Relaxed surfaces of Ni2TiSi (Fm-3m)

Miller indices refer to the conventional cell with roughly a = 5.7 Å. A slab's termination, or an adsorbate's site, needn't be the most stable one. Unless it was free, the lattice is the bulk crystal's, which may come from another functional.

A (110) slab (8 Ni, 4 Si and 4 Ti atoms), relaxed in RPBE:
16
Lattice="4.1297 0 0 0 5.8403 0 0 0 20.8946" pbc="T T F"
Ti 0 2.92 7.197
Si 0 0 7.419
Ni 2.065 1.414 7.462
Ni 2.065 4.427 7.462
Ni 0 1.574 9.292
Ni 0 4.266 9.292
Si 2.065 2.92 9.392
Ti 2.065 0 9.474
Ti 0 2.92 11.421
Si 0 0 11.502
Ni 2.065 1.346 11.602
Ni 2.065 4.494 11.602
Ni 0 1.506 13.432
Ni 0 4.334 13.432
Si 2.065 2.92 13.475
Ti 2.065 0 13.698

A (110) slab with H added as an adsorbate (1 H, 16 Ni, 8 Si and 8 Ti atoms), relaxed in RPBE with the first 16 atoms held:
33
Lattice="4.1297 5.8403 0 -4.1297 5.8403 0 0 0 20.8946" pbc="T T F"
Ti 0 2.92 5.947
Ti 0 8.76 5.947
Si 0 0 6.169
Ni -2.065 4.427 6.212
Ni 2.065 4.427 6.212
Si 0 5.84 6.169
Ni -2.065 7.254 6.212
Ni 2.065 7.254 6.212
Ni 0 1.574 8.042
Ni 0 4.266 8.042
Ni 0 7.414 8.042
Ni 0 10.106 8.042
Si -2.065 2.92 8.142
Si 2.065 2.92 8.142
Ti -2.065 5.84 8.224
Ti 2.065 5.84 8.224
Si 0 0 10.186
Ti 0 2.933 10.182
Si 0 5.84 10.219
Ti 0 8.748 10.182
Ni -2.088 4.505 10.378
Ni 2.088 4.505 10.378
Ni -2.088 7.175 10.378
Ni 2.088 7.175 10.378
Ni 0 1.518 12.19
Si -2.065 2.92 12.215
Si 2.065 2.92 12.215
Ni 0 4.4 12.176
Ni 0 7.281 12.176
Ni 0 10.163 12.19
Ti -2.07 5.84 12.465
Ti 2.07 5.84 12.465
H 0 0 13.218

A (110) slab with OH added as an adsorbate (1 H, 16 Ni, 1 O, 8 Si and 8 Ti atoms), relaxed in RPBE with the first 16 atoms held:
34
Lattice="4.1297 5.8403 0 -4.1297 5.8403 0 0 0 20.8946" pbc="T T F"
Ti 0 2.92 5.947
Ti 0 8.76 5.947
Si 0 0 6.169
Ni -2.065 4.427 6.212
Ni 2.065 4.427 6.212
Si 0 5.84 6.169
Ni -2.065 7.254 6.212
Ni 2.065 7.254 6.212
Ni 0 1.574 8.042
Ni 0 4.266 8.042
Ni 0 7.414 8.042
Ni 0 10.106 8.042
Si -2.065 2.92 8.142
Si 2.065 2.92 8.142
Ti -2.065 5.84 8.224
Ti 2.065 5.84 8.224
Ti 0.006 2.959 10.172
Si 0.004 5.822 10.22
Ti 0.006 8.682 10.169
Si 0.005 11.664 10.223
Ni -2.099 4.494 10.368
Ni 2.108 4.494 10.367
Ni -2.102 7.136 10.41
Ni 2.113 7.135 10.411
Ni 0.017 1.749 12.182
Si -2.043 2.909 12.209
Ni 0.016 4.467 12.198
Ni 0.013 7.165 12.192
Si -2.056 8.75 12.208
Ni 0.016 9.882 12.175
Ti -2.206 5.808 12.496
Ti 2.235 5.808 12.498
O -4.112 5.837 13.614
H 0.023 0.034 14.59

A (110) slab with OH added as an adsorbate (1 H, 16 Ni, 1 O, 8 Si and 8 Ti atoms), relaxed in RPBE with the first 16 atoms held:
34
Lattice="4.1297 5.8403 0 -4.1297 5.8403 0 0 0 20.8946" pbc="T T F"
Ti 0 2.92 5.947
Ti 0 8.76 5.947
Si 0 0 6.169
Ni -2.065 4.427 6.212
Ni 2.065 4.427 6.212
Si 0 5.84 6.169
Ni -2.065 7.254 6.212
Ni 2.065 7.254 6.212
Ni 0 1.574 8.042
Ni 0 4.266 8.042
Ni 0 7.414 8.042
Ni 0 10.106 8.042
Si -2.065 2.92 8.142
Si 2.065 2.92 8.142
Ti -2.065 5.84 8.224
Ti 2.065 5.84 8.224
Ti 0.075 2.87 10.169
Ni -2.065 4.313 10.245
Ti -0.075 8.71 10.169
Ni 2.065 4.545 10.336
Si -0.023 5.8 10.254
Ni 2.065 7.241 10.278
Si 0.023 11.64 10.254
Ni -2.065 7.019 10.524
Ni 0 1.482 12.161
Si 2.065 2.926 12.188
Ni 0 4.28 12.157
Ni 0 7.322 12.161
Si 2.065 8.695 12.213
Ni 0 10.12 12.157
Ti 2.065 5.816 12.413
Ti -2.065 5.732 12.76
O -2.065 5.941 14.568
H -2.065 6.63 15.246
